Relaxed surfaces of Zr3HfZn2Re6 (P3m1)

Miller indices refer to the conventional cell with roughly a = 5.2 Å, c = 25.9 Å. A slab's termination, or an adsorbate's site, needn't be the most stable one. Unless it was free, the lattice is the bulk crystal's, which may come from another functional.

A (0001) slab (3 Hf, 18 Re, 6 Zn and 9 Zr atoms, net moment 1.2 μB), relaxed in r2SCAN with the first 24 atoms held:
36
Lattice="5.2201 0 0 -2.6101 4.5208 0 0 0 39.3666" pbc="T T F"
Zr 2.61 1.507 11.808
Re 0 0 12.321
Zr 0 3.014 12.879
Re 1.326 0.766 14.529
Re 3.894 0.766 14.529
Re 2.61 2.989 14.529
Zr 0 3.014 16.121
Zn 0 0 16.708
Zr 2.61 1.507 17.303
Re 0 1.534 18.885
Re -1.281 3.754 18.885
Re 1.281 3.754 18.885
Zr 2.61 1.507 20.526
Re 0 0 21.099
Hf 0 3.014 21.615
Re 1.338 0.773 23.247
Re 3.882 0.773 23.247
Re 2.61 2.976 23.247
Hf 0 3.014 24.879
Re 0 0 25.406
Hf 2.61 1.507 25.926
Re 0 1.533 27.598
Re -1.282 3.754 27.598
Re 1.282 3.754 27.598
Zr 0 3.014 7.643
Zn 0 0 7.846
Zr 2.61 1.507 8.628
Re 0 1.522 10.134
Re -1.292 3.76 10.134
Re 1.292 3.76 10.134
Zr 2.61 1.507 29.099
Zn 0 0 29.744
Zr 0 3.014 30.254
Zn 1.32 0.762 31.789
Zn 3.9 0.762 31.789
Zn 2.61 2.996 31.789
